Relaxed structures: P63/mmc NiSb(10-10) on Pnma BaCu2Se2(001)

6 cells of NiSb(10-10) on 3 of BaCu2Se2(001), with [0001] along [1-10]; the film is strained by +1.9% and −2.5% in the plane and +0.4% along its normal. The learned potential PET-MAD placed the film on the substrate, for up to three pairs of terminations. DFT then relaxed up to 6 Å on each side of the interface, with the rest of the substrate held and the rest of the film rigid, and the same atoms of each slab alone.

The interface (30 Ba, 60 Cu, 48 Ni, 48 Sb and 60 Se atoms), relaxed in r2SCAN+rVV10:
246
Lattice="4.1754 9.5107 0 -12.5261 0 0 0 0 53.76" pbc="T T F"
Se -5.222 9.407 7.149
Se -1.047 9.407 7.149
Se 3.129 9.407 7.149
Ba -11.485 2.257 7.375
Ba -7.31 2.257 7.375
Ba -3.134 2.257 7.375
Ba -7.31 7.338 8.645
Ba -3.135 7.338 8.645
Ba 1.041 7.338 8.645
Se -9.394 4.642 8.732
Se -5.219 4.642 8.732
Se -1.043 4.642 8.732
Cu -9.393 0.481 9.483
Cu -5.218 0.481 9.483
Cu -1.042 0.481 9.483
Cu -7.307 4.056 10.14
Cu -3.132 4.056 10.14
Cu 1.044 4.056 10.14
Se -11.481 1.542 10.3
Se -7.306 1.542 10.3
Se -3.131 1.542 10.3
Se -5.219 7.985 11.04
Se -1.044 7.985 11.04
Se 3.132 7.985 11.04
Cu -9.394 5.466 11.085
Cu -5.218 5.466 11.085
Cu -1.043 5.466 11.085
Cu -7.304 8.923 11.879
Cu -3.129 8.923 11.879
Cu 1.047 8.923 11.879
Ba -9.395 2.296 12.545
Ba -5.219 2.296 12.545
Ba -1.044 2.296 12.545
Se -7.307 4.961 12.46
Se -3.131 4.961 12.46
Se 1.044 4.961 12.46
Ba -9.395 7.051 14.108
Ba -5.219 7.051 14.108
Ba -1.044 7.051 14.108
Se -11.482 0.206 14.192
Se -7.307 0.206 14.192
Se -3.131 0.206 14.192
Cu -7.307 4.232 14.817
Cu -3.131 4.232 14.817
Cu 1.044 4.232 14.817
Cu -9.395 0.739 15.548
Cu -5.219 0.739 15.548
Cu -1.044 0.739 15.548
Se -9.395 3.241 15.594
Se -5.219 3.241 15.594
Se -1.044 3.241 15.594
Se -7.307 6.269 16.434
Se -3.132 6.269 16.434
Se 1.044 6.269 16.434
Cu -7.307 8.771 16.48
Cu -3.131 8.771 16.48
Cu 1.044 8.771 16.48
Cu -9.395 5.279 17.211
Cu -5.219 5.279 17.211
Cu -1.044 5.279 17.211
Se -5.219 9.305 17.836
Se -1.044 9.305 17.836
Se 3.131 9.305 17.836
Ba -7.307 2.459 17.921
Ba -3.131 2.459 17.921
Ba 1.044 2.459 17.921
Ba -7.307 7.215 19.484
Ba -3.132 7.215 19.484
Ba 1.044 7.215 19.484
Se -9.395 4.549 19.568
Se -5.219 4.549 19.568
Se -1.044 4.549 19.568
Cu -9.395 0.523 20.193
Cu -5.219 0.523 20.193
Cu -1.044 0.523 20.193
Cu -7.307 4.016 20.924
Cu -3.131 4.016 20.924
Cu 1.044 4.016 20.924
Se -11.482 1.514 20.97
Se -7.307 1.514 20.97
Se -3.131 1.514 20.97
Se -5.219 7.997 21.81
Se -1.044 7.997 21.81
Se 3.131 7.997 21.81
Cu -9.395 5.495 21.856
Cu -5.219 5.495 21.856
Cu -1.044 5.495 21.856
Cu -7.307 8.987 22.587
Cu -3.131 8.987 22.587
Cu 1.044 8.987 22.587
Se -7.307 4.961 23.212
Se -3.131 4.961 23.212
Se 1.044 4.961 23.212
Ba -9.395 2.296 23.296
Ba -5.219 2.296 23.296
Ba -1.044 2.296 23.296
Se -11.482 0.206 24.944
Se -7.307 0.206 24.944
Se -3.131 0.206 24.944
Ba -9.395 7.051 24.859
Ba -5.219 7.051 24.859
Ba -1.044 7.051 24.859
Cu -7.307 4.232 25.569
Cu -3.131 4.232 25.569
Cu 1.044 4.232 25.569
Cu -9.395 0.739 26.3
Cu -5.219 0.739 26.3
Cu -1.044 0.739 26.3
Se -9.395 3.241 26.346
Se -5.219 3.241 26.346
Se -1.044 3.241 26.346
Se -7.307 6.269 27.186
Se -3.132 6.269 27.186
Se 1.044 6.269 27.186
Cu -7.307 8.771 27.232
Cu -3.131 8.771 27.232
Cu 1.044 8.771 27.232
Cu -9.395 5.279 27.963
Cu -5.219 5.279 27.963
Cu -1.044 5.279 27.963
Ba -7.314 2.549 28.64
Ba -3.129 2.506 28.603
Se -5.203 9.301 28.57
Se -1.026 9.315 28.561
Se 3.133 9.268 28.55
Ba 1.047 2.439 28.661
Ba 0.905 7.14 30.166
Se -1.124 4.535 30.276
Ba -7.221 7.254 30.295
Ba -3.089 7.26 30.302
Se -9.476 4.592 30.352
Se -5.314 4.654 30.491
Cu -4.983 0.792 30.807
Cu -0.963 0.481 30.904
Cu -9.382 0.706 30.891
Se -7.165 1.378 31.506
Se -2.928 1.682 31.578
Cu 0.926 3.927 31.638
Se -11.481 1.494 31.689
Cu -7.662 3.828 31.837
Cu -3.355 4.105 31.866
Se 2.969 7.767 32.269
Cu -1.121 5.206 32.592
Se -4.854 8.368 32.75
Cu 0.621 9.403 32.902
Se -0.858 7.607 33.021
Cu -5.677 4.244 33.329
Cu -8.917 5.636 33.328
Cu -2.66 9.245 33.303
Cu -10.186 0.864 33.623
Sb -3.243 5.426 34.133
Sb -8.524 3.01 34.183
Sb 0.598 4.2 34.22
Sb -5.127 1.497 34.31
Sb -6.689 7.048 34.251
Sb 2.721 9.176 34.488
Ni -0.901 6.278 35.138
Ni -4.132 7.772 35.159
Ni 0.309 8.686 35.344
Ni -1.697 3.855 35.402
Ni -7.543 9.32 35.445
Ni -7.283 0.797 35.505
Ni -2.857 1.53 35.492
Ni -10.728 2.301 35.484
Ni -6.387 3.205 35.537
Ni -9.847 4.745 35.487
Ni -5.304 5.447 35.526
Ni -8.859 7.097 35.582
Sb -9.522 0.264 36.48
Sb -0.495 1.905 36.498
Sb 1.372 6.677 36.467
Sb -1.968 8.269 36.461
Sb -4.007 3.496 36.555
Sb -7.595 5.121 36.62
Sb -3.373 0.306 37.635
Sb -1.263 5.134 37.556
Sb -4.718 6.74 37.589
Sb -6.824 1.949 37.69
Sb -10.311 3.501 37.668
Sb -8.225 8.275 37.704
Ni -1.097 0.749 38.8
Ni -9.094 1.53 38.786
Ni -4.554 2.318 38.82
Ni -0.068 3.141 38.765
Ni -8.061 3.907 38.835
Ni -3.51 4.728 38.777
Ni 0.973 5.499 38.769
Ni -6.979 6.306 38.835
Ni -2.477 7.086 38.753
Ni 2.028 7.87 38.798
Ni -5.947 8.672 38.773
Ni -1.45 9.457 38.775
Sb -11.354 1.143 39.941
Sb -2.307 2.728 39.941
Sb -5.787 4.314 39.941
Sb -9.266 5.899 39.941
Sb -0.219 7.484 39.941
Sb -3.699 9.069 39.941
Sb -5.09 1.144 41.041
Sb -8.57 2.729 41.041
Sb 0.477 4.314 41.041
Sb -3.003 5.899 41.041
Sb -6.482 7.484 41.041
Sb 2.564 9.069 41.041
Ni -7.348 0.756 42.182
Ni -2.833 1.532 42.182
Ni -10.828 2.341 42.182
Ni -6.312 3.117 42.182
Ni -1.781 3.926 42.182
Ni -9.792 4.702 42.182
Ni -5.261 5.511 42.182
Ni -0.745 6.287 42.182
Ni -8.74 7.096 42.182
Ni -4.225 7.873 42.182
Ni 0.306 8.681 42.182
Ni -7.704 9.458 42.182
Sb -9.614 0.351 43.274
Sb -0.568 1.937 43.274
Sb -4.047 3.522 43.274
Sb -7.527 5.107 43.274
Sb 1.52 6.692 43.274
Sb -1.959 8.277 43.274
Sb -3.351 0.351 44.516
Sb -6.831 1.936 44.516
Sb -10.31 3.521 44.516
Sb -1.264 5.106 44.516
Sb -4.743 6.692 44.516
Sb -8.222 8.277 44.516
Ni -1.067 0.781 45.46
Ni -9.115 1.505 45.462
Ni -4.546 2.367 45.46
Ni -0.069 3.09 45.462
Ni -8.026 3.952 45.46
Ni -3.548 4.676 45.462
Ni 1.021 5.537 45.46
Ni -7.028 6.261 45.462
Ni -2.459 7.122 45.46
Ni 2.019 7.846 45.462
Ni -5.938 8.707 45.46
Ni -1.461 9.431 45.462
Sb -11.352 1.143 46.664
Sb -2.305 2.728 46.664
Sb -5.785 4.313 46.664
Sb -9.264 5.898 46.664
Sb -0.218 7.483 46.664
Sb -3.697 9.068 46.664

The strained slab of P63/mmc NiSb(10-10) alone (48 Ni and 48 Sb atoms), relaxed in r2SCAN+rVV10:
96
Lattice="4.1754 9.5107 0 -12.5261 0 0 0 0 25.6" pbc="T T F"
Sb -5.095 1.14 6.637
Sb -8.575 2.724 6.637
Sb 0.472 4.309 6.637
Sb -3.007 5.896 6.637
Sb -6.487 7.481 6.636
Sb 2.56 9.066 6.637
Ni -7.334 0.782 7.815
Ni -2.856 1.498 7.815
Ni -10.814 2.367 7.815
Ni -6.336 3.083 7.816
Ni -1.767 3.952 7.815
Ni -9.815 4.668 7.815
Ni -5.246 5.538 7.815
Ni -0.768 6.252 7.815
Ni -8.726 7.123 7.815
Ni -4.248 7.838 7.816
Ni 0.321 8.708 7.815
Ni -7.727 9.423 7.815
Sb -9.619 0.347 8.758
Sb -0.572 1.932 8.758
Sb -4.052 3.518 8.758
Sb -7.531 5.103 8.758
Sb 1.516 6.688 8.758
Sb -1.964 8.273 8.758
Sb -3.355 0.347 10.008
Sb -6.835 1.932 10.008
Sb -10.314 3.518 10.008
Sb -1.267 5.102 10.008
Sb -4.747 6.687 10.008
Sb -8.226 8.273 10.008
Ni -1.092 0.75 11.108
Ni -9.098 1.529 11.108
Ni -4.572 2.335 11.108
Ni -0.051 3.114 11.108
Ni -8.051 3.92 11.108
Ni -3.53 4.699 11.108
Ni 0.995 5.505 11.108
Ni -7.01 6.284 11.108
Ni -2.484 7.09 11.108
Ni 2.036 7.87 11.108
Ni -5.963 8.675 11.108
Ni -1.443 9.455 11.108
Sb -11.358 1.139 12.25
Sb -2.312 2.724 12.25
Sb -5.791 4.31 12.25
Sb -9.271 5.895 12.25
Sb -0.224 7.48 12.25
Sb -3.703 9.065 12.25
Sb -5.095 1.14 13.35
Sb -8.574 2.725 13.35
Sb 0.472 4.31 13.35
Sb -3.007 5.895 13.35
Sb -6.487 7.48 13.35
Sb 2.56 9.065 13.35
Ni -7.353 0.752 14.492
Ni -2.837 1.528 14.492
Ni -10.832 2.337 14.492
Ni -6.317 3.113 14.492
Ni -1.786 3.922 14.492
Ni -9.796 4.698 14.492
Ni -5.265 5.507 14.492
Ni -0.75 6.283 14.492
Ni -8.745 7.092 14.492
Ni -4.229 7.868 14.492
Ni 0.302 8.677 14.492
Ni -7.709 9.454 14.492
Sb -9.619 0.347 15.583
Sb -0.572 1.932 15.583
Sb -4.052 3.518 15.583
Sb -7.531 5.103 15.583
Sb 1.516 6.688 15.583
Sb -1.964 8.273 15.583
Sb -3.356 0.347 16.825
Sb -6.835 1.932 16.825
Sb -10.315 3.517 16.825
Sb -1.268 5.102 16.825
Sb -4.747 6.688 16.825
Sb -8.227 8.273 16.825
Ni -1.071 0.777 17.769
Ni -9.12 1.501 17.771
Ni -4.551 2.362 17.769
Ni -0.073 3.086 17.771
Ni -8.03 3.948 17.769
Ni -3.553 4.671 17.771
Ni 1.016 5.533 17.769
Ni -7.032 6.256 17.771
Ni -2.463 7.118 17.769
Ni 2.014 7.842 17.771
Ni -5.943 8.703 17.769
Ni -1.465 9.427 17.771
Sb -11.356 1.139 18.973
Sb -2.31 2.724 18.973
Sb -5.789 4.309 18.973
Sb -9.269 5.894 18.973
Sb -0.222 7.479 18.973
Sb -3.701 9.064 18.973

The interface (30 Ba, 60 Cu, 48 Ni, 48 Sb and 60 Se atoms), relaxed in r2SCAN+rVV10:
246
Lattice="4.1754 9.5107 0 -12.5261 0 0 0 0 53.76" pbc="T T F"
Se -7.302 6.055 6.874
Se -3.126 6.055 6.874
Se 1.049 6.055 6.874
Cu -7.31 8.428 7.368
Cu -3.135 8.428 7.368
Cu 1.041 8.428 7.368
Cu -9.39 5.602 7.841
Cu -5.215 5.602 7.841
Cu -1.039 5.602 7.841
Se -5.22 9.509 8.124
Se -1.045 9.509 8.124
Se 3.13 9.509 8.124
Ba -7.308 2.58 8.375
Ba -3.133 2.58 8.375
Ba 1.042 2.58 8.375
Ba -7.306 7.178 10.049
Ba -3.131 7.178 10.049
Ba 1.044 7.178 10.049
Se -9.391 4.534 10.067
Se -5.216 4.534 10.067
Se -1.041 4.534 10.067
Cu -9.395 0.508 10.515
Cu -5.219 0.508 10.515
Cu -1.044 0.508 10.515
Se -11.482 1.477 11.392
Se -7.307 1.477 11.392
Se -3.132 1.477 11.392
Cu -7.304 3.968 11.402
Cu -3.129 3.968 11.402
Cu 1.046 3.968 11.402
Cu -9.395 5.495 12.315
Cu -5.219 5.495 12.315
Cu -1.044 5.495 12.315
Se -5.219 7.997 12.269
Se -1.044 7.997 12.269
Se 3.131 7.997 12.269
Cu -7.307 8.987 13.046
Cu -3.131 8.987 13.046
Cu 1.044 8.987 13.046
Se -7.307 4.961 13.671
Se -3.131 4.961 13.671
Se 1.044 4.961 13.671
Ba -9.395 2.296 13.755
Ba -5.219 2.296 13.755
Ba -1.044 2.296 13.755
Ba -9.395 7.051 15.319
Ba -5.219 7.051 15.319
Ba -1.044 7.051 15.319
Se -11.482 0.206 15.403
Se -7.307 0.206 15.403
Se -3.131 0.206 15.403
Cu -7.307 4.232 16.028
Cu -3.131 4.232 16.028
Cu 1.044 4.232 16.028
Cu -9.395 0.739 16.759
Cu -5.219 0.739 16.759
Cu -1.044 0.739 16.759
Se -9.395 3.241 16.805
Se -5.219 3.241 16.805
Se -1.044 3.241 16.805
Se -7.307 6.269 17.645
Se -3.132 6.269 17.645
Se 1.044 6.269 17.645
Cu -7.307 8.771 17.691
Cu -3.131 8.771 17.691
Cu 1.044 8.771 17.691
Cu -9.395 5.279 18.422
Cu -5.219 5.279 18.422
Cu -1.044 5.279 18.422
Se -5.219 9.305 19.047
Se -1.044 9.305 19.047
Se 3.131 9.305 19.047
Ba -7.307 2.459 19.131
Ba -3.131 2.459 19.131
Ba 1.044 2.459 19.131
Ba -7.307 7.215 20.694
Ba -3.132 7.215 20.694
Ba 1.044 7.215 20.694
Se -9.395 4.549 20.779
Se -5.219 4.549 20.779
Se -1.044 4.549 20.779
Cu -9.395 0.523 21.404
Cu -5.219 0.523 21.404
Cu -1.044 0.523 21.404
Cu -7.307 4.016 22.135
Cu -3.131 4.016 22.135
Cu 1.044 4.016 22.135
Se -11.482 1.514 22.18
Se -7.307 1.514 22.18
Se -3.131 1.514 22.18
Se -5.219 7.997 23.021
Se -1.044 7.997 23.021
Se 3.131 7.997 23.021
Cu -9.395 5.495 23.067
Cu -5.219 5.495 23.067
Cu -1.044 5.495 23.067
Cu -7.307 8.987 23.798
Cu -3.131 8.987 23.798
Cu 1.044 8.987 23.798
Se -7.307 4.961 24.422
Se -3.131 4.961 24.422
Se 1.044 4.961 24.422
Ba -9.395 2.296 24.507
Ba -5.219 2.296 24.507
Ba -1.044 2.296 24.507
Ba -9.395 7.051 26.07
Ba -5.219 7.051 26.07
Ba -1.044 7.051 26.07
Se -11.482 0.206 26.155
Se -7.307 0.206 26.155
Se -3.131 0.206 26.155
Cu -7.307 4.232 26.779
Cu -3.131 4.232 26.779
Cu 1.044 4.232 26.779
Cu -9.395 0.739 27.51
Cu -5.219 0.739 27.51
Cu -1.044 0.739 27.51
Se -9.395 3.241 27.556
Se -5.219 3.241 27.556
Se -1.044 3.241 27.556
Se -7.319 6.314 28.326
Se 1.005 6.3 28.384
Se -3.144 6.38 28.39
Cu -7.305 8.819 28.432
Cu 0.947 8.775 28.445
Cu -3.114 8.841 28.485
Cu -9.413 5.288 29.055
Cu -5.215 5.312 29.052
Cu -1.113 5.28 29.115
Ba -3.123 2.408 29.78
Se 3.081 9.257 29.764
Se -5.229 9.328 29.853
Ba -7.298 2.488 29.973
Se -1.079 9.38 29.963
Ba 0.968 2.531 30.073
Se -5.254 4.679 31.324
Ba -7.422 7.178 31.348
Se -9.411 4.576 31.377
Se -1.143 4.635 31.394
Ba 0.857 7.13 31.463
Ba -3.21 7.175 31.636
Cu -1.1 0.478 32.028
Cu -9.593 0.502 32.106
Cu -3.211 3.878 32.348
Cu -5.018 0.737 32.359
Cu -7.404 4.314 32.727
Se -11.656 0.172 33.24
Se -2.833 1.473 33.171
Se -6.252 2.457 33.602
Cu -9.803 4.413 33.705
Sb -8.799 1.153 34.419
Sb 0.34 3.067 34.432
Sb -1.363 8.739 34.431
Sb 2.264 7.316 34.543
Sb -6.803 5.944 34.62
Sb -3.267 4.555 34.698
Ni -11.324 0.837 35.522
Ni -2.067 2.347 35.478
Ni -5.535 3.857 35.61
Ni 0.899 9.441 35.55
Ni -6.545 1.395 35.667
Ni -9.993 3.036 35.69
Ni 0.019 7.019 35.684
Ni -8.11 7.86 35.748
Ni -3.581 8.652 35.655
Ni -1.048 4.7 35.801
Ni -9.011 5.44 35.771
Ni -4.623 6.322 35.788
Sb -0.995 0.336 36.703
Sb -5.837 8.352 36.714
Sb -4.304 1.91 36.762
Sb -7.772 3.471 36.798
Sb 1.233 5.041 36.761
Sb -2.295 6.709 36.752
Sb -10.677 1.863 37.826
Sb 0.496 8.27 37.847
Sb -7.154 0.335 37.873
Sb -1.605 3.421 37.864
Sb -5.086 5.051 37.908
Sb -8.549 6.65 37.936
Ni -4.893 0.703 39.033
Ni -0.386 1.486 39.007
Ni -8.405 2.286 39.032
Ni -3.853 3.079 39.018
Ni 0.662 3.859 39.022
Ni -2.797 5.452 39.007
Ni 1.694 6.264 39.033
Ni -6.286 7.058 39.007
Ni -1.779 7.865 39.019
Ni 2.74 8.634 39.001
Ni -5.253 9.442 39.008
Ni -7.33 4.667 39.055
Sb -2.642 1.101 40.172
Sb -6.122 2.687 40.172
Sb -9.601 4.272 40.172
Sb -0.554 5.857 40.172
Sb -4.034 7.442 40.172
Sb -7.513 9.027 40.172
Sb -8.905 1.102 41.272
Sb 0.142 2.687 41.272
Sb -3.338 4.272 41.272
Sb -6.817 5.857 41.272
Sb 2.23 7.442 41.272
Sb -1.25 9.027 41.272
Ni -11.163 0.714 42.414
Ni -6.647 1.49 42.414
Ni -2.116 2.299 42.414
Ni -10.127 3.075 42.414
Ni -5.596 3.884 42.414
Ni -1.08 4.66 42.414
Ni -9.075 5.469 42.414
Ni -4.56 6.246 42.414
Ni -0.029 7.054 42.414
Ni -8.039 7.831 42.414
Ni -3.508 8.64 42.414
Ni 1.007 9.416 42.414
Sb -0.903 0.309 43.505
Sb -4.382 1.895 43.505
Sb -7.862 3.48 43.505
Sb 1.185 5.065 43.505
Sb -2.294 6.65 43.505
Sb -5.774 8.235 43.505
Sb -7.166 0.309 44.747
Sb -10.645 1.894 44.747
Sb -1.599 3.479 44.747
Sb -5.078 5.065 44.747
Sb -8.557 6.65 44.747
Sb 0.489 8.235 44.747
Ni -4.881 0.74 45.691
Ni -0.404 1.463 45.693
Ni -8.361 2.325 45.691
Ni -3.883 3.048 45.693
Ni 0.686 3.91 45.691
Ni -7.363 4.634 45.693
Ni -2.794 5.495 45.691
Ni 1.684 6.219 45.693
Ni -6.273 7.08 45.691
Ni -1.796 7.804 45.693
Ni 2.773 8.665 45.691
Ni -5.275 9.389 45.693
Sb -2.64 1.101 46.895
Sb -6.12 2.686 46.895
Sb -9.599 4.271 46.895
Sb -0.552 5.856 46.895
Sb -4.032 7.441 46.895
Sb -7.511 9.026 46.895

The interface (30 Ba, 60 Cu, 48 Ni, 48 Sb and 60 Se atoms), relaxed in r2SCAN+rVV10:
246
Lattice="4.1754 9.5107 0 -12.5261 0 0 0 0 53.76" pbc="T T F"
Se -9.375 3.125 6.597
Se -5.199 3.125 6.597
Se -1.024 3.125 6.597
Cu -7.283 4.254 6.783
Cu -3.107 4.254 6.783
Cu 1.068 4.254 6.783
Cu -9.392 1.033 7.422
Cu -5.217 1.033 7.422
Cu -1.042 1.033 7.422
Se -7.313 6.386 7.782
Se -3.137 6.386 7.782
Se 1.038 6.386 7.782
Cu -7.304 8.759 8.213
Cu -3.129 8.759 8.213
Cu 1.047 8.759 8.213
Cu -9.4 5.445 8.47
Cu -5.225 5.445 8.47
Cu -1.05 5.445 8.47
Se -5.218 9.28 9.303
Se -1.042 9.28 9.303
Se 3.133 9.28 9.303
Ba -7.304 2.587 9.407
Ba -3.129 2.587 9.407
Ba 1.046 2.587 9.407
Se -9.394 4.588 10.967
Se -5.219 4.588 10.967
Se -1.043 4.588 10.967
Ba -7.307 7.135 10.955
Ba -3.132 7.135 10.955
Ba 1.043 7.135 10.955
Cu -9.395 0.523 11.625
Cu -5.219 0.523 11.625
Cu -1.044 0.523 11.625
Se -11.482 1.514 12.401
Se -7.307 1.514 12.401
Se -3.131 1.514 12.401
Cu -7.307 4.016 12.356
Cu -3.131 4.016 12.356
Cu 1.044 4.016 12.356
Se -5.219 7.997 13.242
Se -1.044 7.997 13.242
Se 3.131 7.997 13.242
Cu -9.395 5.495 13.288
Cu -5.219 5.495 13.288
Cu -1.044 5.495 13.288
Cu -7.307 8.987 14.019
Cu -3.131 8.987 14.019
Cu 1.044 8.987 14.019
Se -7.307 4.961 14.644
Se -3.131 4.961 14.644
Se 1.044 4.961 14.644
Ba -9.395 2.296 14.728
Ba -5.219 2.296 14.728
Ba -1.044 2.296 14.728
Ba -9.395 7.051 16.291
Ba -5.219 7.051 16.291
Ba -1.044 7.051 16.291
Se -11.482 0.206 16.376
Se -7.307 0.206 16.376
Se -3.131 0.206 16.376
Cu -7.307 4.232 17
Cu -3.131 4.232 17
Cu 1.044 4.232 17
Cu -9.395 0.739 17.732
Cu -5.219 0.739 17.732
Cu -1.044 0.739 17.732
Se -9.395 3.241 17.777
Se -5.219 3.241 17.777
Se -1.044 3.241 17.777
Se -7.307 6.269 18.618
Se -3.132 6.269 18.618
Se 1.044 6.269 18.618
Cu -7.307 8.771 18.664
Cu -3.131 8.771 18.664
Cu 1.044 8.771 18.664
Cu -9.395 5.279 19.395
Cu -5.219 5.279 19.395
Cu -1.044 5.279 19.395
Se -5.219 9.305 20.02
Se -1.044 9.305 20.02
Se 3.131 9.305 20.02
Ba -7.307 2.459 20.104
Ba -3.131 2.459 20.104
Ba 1.044 2.459 20.104
Ba -7.307 7.215 21.667
Ba -3.132 7.215 21.667
Ba 1.044 7.215 21.667
Se -9.395 4.549 21.752
Se -5.219 4.549 21.752
Se -1.044 4.549 21.752
Cu -9.395 0.523 22.376
Cu -5.219 0.523 22.376
Cu -1.044 0.523 22.376
Cu -7.307 4.016 23.108
Cu -3.131 4.016 23.108
Cu 1.044 4.016 23.108
Se -11.482 1.514 23.153
Se -7.307 1.514 23.153
Se -3.131 1.514 23.153
Cu -9.395 5.495 24.039
Cu -5.219 5.495 24.039
Cu -1.044 5.495 24.039
Se -5.219 7.997 23.994
Se -1.044 7.997 23.994
Se 3.131 7.997 23.994
Cu -7.307 8.987 24.771
Cu -3.131 8.987 24.771
Cu 1.044 8.987 24.771
Se -7.307 4.961 25.395
Se -3.131 4.961 25.395
Se 1.044 4.961 25.395
Ba -9.395 2.296 25.48
Ba -5.219 2.296 25.48
Ba -1.044 2.296 25.48
Ba -9.401 7.103 27.032
Ba -5.233 7.085 27.024
Ba -1.034 7.1 27.019
Se -11.483 0.226 27.106
Se -7.308 0.241 27.092
Se -3.125 0.245 27.097
Cu -7.302 4.214 27.78
Cu -3.115 4.192 27.767
Cu 1.055 4.246 27.82
Cu -9.404 0.686 28.511
Cu -5.207 0.702 28.511
Cu -1.034 0.699 28.522
Se -9.392 3.187 28.545
Se -5.208 3.189 28.525
Se -1.026 3.193 28.548
Se -3.132 6.281 29.219
Se -7.307 6.286 29.299
Se 1.02 6.364 29.315
Cu -7.302 8.798 29.435
Cu -3.125 8.826 29.375
Cu 1.056 8.86 29.423
Cu -9.441 5.279 29.944
Cu -1.036 5.239 30.037
Cu -5.205 5.205 30.068
Se -5.203 9.339 30.781
Se 3.15 9.341 30.795
Se -1.043 9.355 30.786
Ba -7.271 2.51 30.994
Ba -3.123 2.507 31.04
Ba 1.056 2.456 31.013
Ba -3.104 7.08 32.17
Se -0.971 4.6 32.332
Se -9.393 4.691 32.272
Se -5.17 4.597 32.379
Ba -7.215 7.038 32.361
Ba 1.08 7.279 32.432
Sb -3.474 1.288 34.76
Sb -7.002 2.817 34.797
Sb -8.376 9.298 34.834
Sb -10.418 4.445 34.889
Sb -1.333 6.127 34.919
Sb -4.892 7.752 34.964
Ni -5.692 0.944 35.988
Ni -1.266 1.691 36.008
Ni -9.219 2.554 36.048
Ni -4.748 3.258 35.981
Ni -0.188 4.125 36.05
Ni -8.145 4.838 36.018
Ni -3.589 5.717 36.029
Ni 0.918 6.417 35.989
Ni -7.121 7.321 36.041
Ni 1.912 8.865 35.979
Ni -10.308 0.159 36.062
Ni -2.636 8.064 36.058
Sb -7.989 0.576 36.996
Sb -11.517 2.127 37.038
Sb -2.47 3.669 36.992
Sb -5.88 5.3 36.973
Sb -9.37 6.871 36.992
Sb -0.335 8.437 37.001
Sb -1.743 0.514 38.2
Sb -5.215 2.11 38.198
Sb -8.686 3.714 38.232
Sb 0.367 5.291 38.222
Sb -3.112 6.871 38.232
Sb -6.606 8.467 38.238
Ni -4.002 0.128 39.315
Ni -12.01 0.934 39.326
Ni -7.468 1.727 39.344
Ni -2.955 2.503 39.322
Ni -6.417 4.1 39.318
Ni -1.903 4.878 39.313
Ni -9.9 5.694 39.343
Ni -5.383 6.474 39.321
Ni -8.87 8.056 39.327
Ni -4.33 8.866 39.316
Ni -10.946 3.304 39.358
Ni -0.852 7.269 39.354
Sb -9.732 1.324 40.473
Sb -0.685 2.909 40.473
Sb -4.165 4.494 40.473
Sb -7.644 6.079 40.473
Sb 1.402 7.665 40.473
Sb -2.077 9.25 40.473
Sb -3.468 1.325 41.573
Sb -6.948 2.91 41.573
Sb -10.427 4.495 41.573
Sb -1.381 6.08 41.573
Sb -4.86 7.665 41.573
Sb -8.34 9.25 41.573
Ni -10.258 0.128 42.715
Ni -5.726 0.937 42.715
Ni -1.211 1.713 42.715
Ni -9.206 2.522 42.715
Ni -4.691 3.298 42.715
Ni -0.159 4.107 42.715
Ni -8.17 4.883 42.715
Ni -3.639 5.692 42.715
Ni 0.877 6.468 42.715
Ni -7.118 7.277 42.715
Ni -2.603 8.053 42.715
Ni 1.928 8.862 42.715
Sb -7.992 0.532 43.807
Sb -11.472 2.117 43.807
Sb -2.425 3.702 43.807
Sb -5.905 5.287 43.807
Sb -9.384 6.873 43.807
Sb -0.338 8.458 43.807
Sb -1.729 0.532 45.048
Sb -5.209 2.117 45.048
Sb -8.688 3.702 45.048
Sb 0.358 5.287 45.048
Sb -3.121 6.872 45.048
Sb -6.601 8.457 45.048
Ni -4.014 0.101 45.995
Ni -11.971 0.962 45.993
Ni -7.494 1.686 45.995
Ni -2.924 2.547 45.993
Ni -10.973 3.271 45.995
Ni -6.404 4.132 45.993
Ni -1.926 4.856 45.995
Ni -9.883 5.717 45.993
Ni -5.406 6.441 45.995
Ni -0.837 7.303 45.993
Ni -8.885 8.027 45.995
Ni -4.316 8.888 45.993
Sb -9.73 1.323 47.196
Sb -0.683 2.908 47.196
Sb -4.163 4.494 47.196
Sb -7.642 6.079 47.196
Sb 1.404 7.664 47.196
Sb -2.075 9.249 47.196
